Relaxed crystal structures

Ni2Au2Se5 (R-3m), relaxed in r2SCAN+rVV10:
{"group": "R-3m", "cell": {"a": 3.52, "c": 49.056}, "sites": [["Ni", "6c", 0, 0, 0.1112], ["Au", "6c", 0, 0, 0.3697], ["Se", "3a", 0, 0, 0], ["Se", "6c", 0, 0, 0.1961], ["Se", "6c", 0, 0, 0.4196]]}

Ni2Au2Se5 (P2/m), relaxed in r2SCAN+rVV10:
{"group": "P2/m", "cell": {"a": 6.047, "b": 3.55, "c": 18.168, "beta": 91.82}, "sites": [["Au", "1a", 0, 0, 0], ["Au", "1e", 0.5, 0.5, 0], ["Au", "1c", 0, 0, 0.5], ["Au", "1h", 0.5, 0.5, 0.5], ["Se", "2m", 0.0018, 0, 0.1341], ["Se", "2n", 0.5014, 0.5, 0.1338], ["Ni", "2m", 0.3427, 0, 0.2016], ["Ni", "2n", 0.8419, 0.5, 0.2008], ["Se", "2m", 0.6859, 0, 0.2724], ["Se", "2n", 0.1813, 0.5, 0.2716], ["Se", "2m", 0.3196, 0, 0.424]]}

Ni2Au2Se5 (Pca21), relaxed in r2SCAN+rVV10:
{"group": "Pca2_1", "cell": {"a": 6.033, "b": 36.91, "c": 6.017}, "sites": [["Ni", "4a", 0.5001, 0.0405, 0.0026], ["Se", "4a", 0.3843, 0.0218, 0.3887], ["Se", "4a", 0.6158, 0.0591, 0.6165], ["Ni", "4a", 0.0001, 0.1213, 0.0018], ["Se", "4a", 0.3845, 0.1027, 0.116], ["Se", "4a", 0.616, 0.14, 0.8884], ["Ni", "4a", 0.5, 0.2022, 0.0046], ["Se", "4a", 0.3841, 0.1834, 0.3888], ["Se", "4a", 0.6137, 0.2207, 0.6182], ["Ni", "4a", 0, 0.2828, 0], ["Se", "4a", 0.3841, 0.2654, 0.1139], ["Se", "4a", 0.6234, 0.2998, 0.878], ["Au", "4a", 0.4962, 0.3709, 0.0228], ["Se", "4a", 0.3966, 0.3468, 0.41], ["Se", "4a", 0.6009, 0.3949, 0.6261], ["Au", "4a", 0.492, 0.448, 0.3727], ["Au", "4a", 0.4839, 0.4479, -0.0919], ["Au", "4a", 0.2532, 0.5011, 0.1441]]}

Ni2Au2Se5 (Pm), relaxed in r2SCAN+rVV10:
{"group": "Pm", "cell": {"a": 5.986, "b": 3.607, "c": 15.727, "beta": 95.8}, "sites": [["Ni", "1a", 0, 0, 0], ["Ni", "1b", 0.5309, 0.5, 0.1532], ["Ni", "1a", 0.0732, 0, 0.3123], ["Ni", "1b", 0.6244, 0.5, 0.4673], ["Se", "1b", 0.0904, 0.5, 0.8973], ["Se", "1a", 0.6149, 0, 0.939], ["Se", "1a", 0.3907, 0, 0.0558], ["Se", "1b", 0.9023, 0.5, 0.0923], ["Se", "1b", 0.1727, 0.5, 0.217], ["Se", "1a", 0.6805, 0, 0.2489], ["Se", "1a", 0.4763, 0, 0.3739], ["Se", "1b", 0.9832, 0.5, 0.4089], ["Se", "1b", 0.2703, 0.5, 0.5263], ["Se", "1a", 0.7674, 0, 0.5703], ["Au", "1b", 0.6472, 0.5, 0.6848], ["Au", "1b", 0.1476, 0.5, 0.6795], ["Au", "1a", 0.4195, 0, 0.7816], ["Au", "1a", 0.9208, 0, 0.7851]]}

Ni2Au2Se5 (P21/m), relaxed in r2SCAN+rVV10:
{"group": "P2_1/m", "cell": {"a": 6.138, "b": 3.624, "c": 33.62, "beta": 87.96}, "sites": [["Ni", "2e", 0.2661, 0.25, -0.0031], ["Se", "2e", 0.576, 0.25, 0.0405], ["Se", "2e", 0.0802, 0.75, 0.0366], ["Ni", "2e", 0.23, 0.25, 0.0771], ["Se", "2e", 0.8852, 0.25, 0.1169], ["Se", "2e", 0.3846, 0.75, 0.1179], ["Ni", "2e", 0.2064, 0.25, 0.1563], ["Ni", "2e", 0.7205, 0.75, 0.1537], ["Se", "2e", 0.5453, 0.25, 0.1903], ["Se", "2e", 0.0389, 0.75, 0.1919], ["Se", "2e", 0.1418, 0.25, 0.2728], ["Au", "2e", 0.806, 0.25, 0.3125], ["Au", "2e", 0.3075, 0.75, 0.3124], ["Se", "2e", 0.4707, 0.25, 0.3525], ["Se", "2e", 0.939, 0.75, 0.3975], ["Au", "2e", 0.6023, 0.75, 0.4376], ["Au", "2e", 0.1025, 0.25, 0.4376], ["Se", "2e", 0.2657, 0.75, 0.4777]]}

Ni2Au2Se5 (P21/m), relaxed in r2SCAN+rVV10:
{"group": "P2_1/m", "cell": {"a": 6.159, "b": 3.629, "c": 65.533, "beta": 87.56}, "sites": [["Se", "2e", 0.9153, 0.25, 0.0179], ["Se", "2e", 0.4082, 0.75, 0.0194], ["Ni", "2e", 0.7452, 0.75, 0.0363], ["Ni", "2e", 0.2311, 0.25, 0.0379], ["Se", "2e", 0.5659, 0.25, 0.0563], ["Se", "2e", 0.0627, 0.75, 0.0567], ["Ni", "2e", 0.7164, 0.75, 0.0773], ["Se", "2e", 0.369, 0.75, 0.0962], ["Se", "2e", 0.8641, 0.25, 0.0981], ["Ni", "2e", 0.2086, 0.25, 0.1152], ["Ni", "2e", 0.6759, 0.75, 0.1184], ["Se", "2e", 0.0202, 0.75, 0.1355], ["Se", "2e", 0.5157, 0.25, 0.1375], ["Ni", "2e", 0.1675, 0.25, 0.1562], ["Se", "2e", 0.8221, 0.25, 0.1767], ["Se", "2e", 0.3219, 0.75, 0.1772], ["Ni", "2e", 0.6554, 0.75, 0.1955], ["Ni", "2e", 0.1419, 0.25, 0.1968], ["Se", "2e", 0.4784, 0.25, 0.2142], ["Se", "2e", 0.973, 0.75, 0.215], ["Se", "2e", 0.0665, 0.25, 0.2563], ["Au", "2e", 0.7292, 0.25, 0.2765], ["Au", "2e", 0.231, 0.75, 0.2765], ["Se", "2e", 0.3932, 0.25, 0.297], ["Se", "2e", 0.8596, 0.75, 0.32], ["Au", "2e", 0.5217, 0.75, 0.3404], ["Au", "2e", 0.0219, 0.25, 0.3405], ["Se", "2e", 0.1841, 0.75, 0.3609], ["Se", "2e", 0.6508, 0.25, 0.3838], ["Au", "2e", 0.313, 0.25, 0.4042], ["Au", "2e", 0.813, 0.75, 0.4042], ["Se", "2e", 0.9753, 0.25, 0.4247], ["Se", "2e", 0.4421, 0.75, 0.4476], ["Au", "2e", 0.1043, 0.75, 0.4681], ["Au", "2e", 0.6043, 0.25, 0.4681], ["Se", "2e", 0.7666, 0.75, 0.4885]]}

Ni2Au2Se5 (P21/c), relaxed in r2SCAN+rVV10:
{"group": "P2_1/c", "cell": {"a": 32.47, "b": 3.647, "c": 12.284, "beta": 91.66}, "sites": [["Ni", "4e", 0.0033, 0.2499, 0.1178], ["Ni", "4e", 0.0796, 0.7491, 0.8781], ["Ni", "4e", 0.1582, 0.2483, 0.1368], ["Ni", "4e", 0.1614, 0.7492, 0.8792], ["Au", "4e", 0.2966, 0.0058, 0.56], ["Au", "4e", 0.3703, 0.5009, 0.412], ["Au", "4e", 0.3747, 0.5004, 0.7102], ["Au", "4e", 0.4481, 0.5006, 0.0628], ["Se", "4e", 0.0377, 0.2498, 0.7966], ["Se", "4e", 0.0417, 0.7497, 0.0452], ["Se", "4e", 0.1203, 0.7507, 0.7124], ["Se", "4e", 0.1217, 0.2488, 0.9617], ["Se", "4e", 0.1956, 0.7472, 0.0553], ["Se", "4e", 0.1982, 0.2493, 0.8021], ["Se", "4e", 0.2953, 0.5053, 0.4221], ["Se", "4e", 0.2996, 0.5048, 0.6977], ["Se", "4e", 0.4452, 0.0006, 0.9252], ["Se", "4e", 0.4498, 0.0006, 0.2004]]}
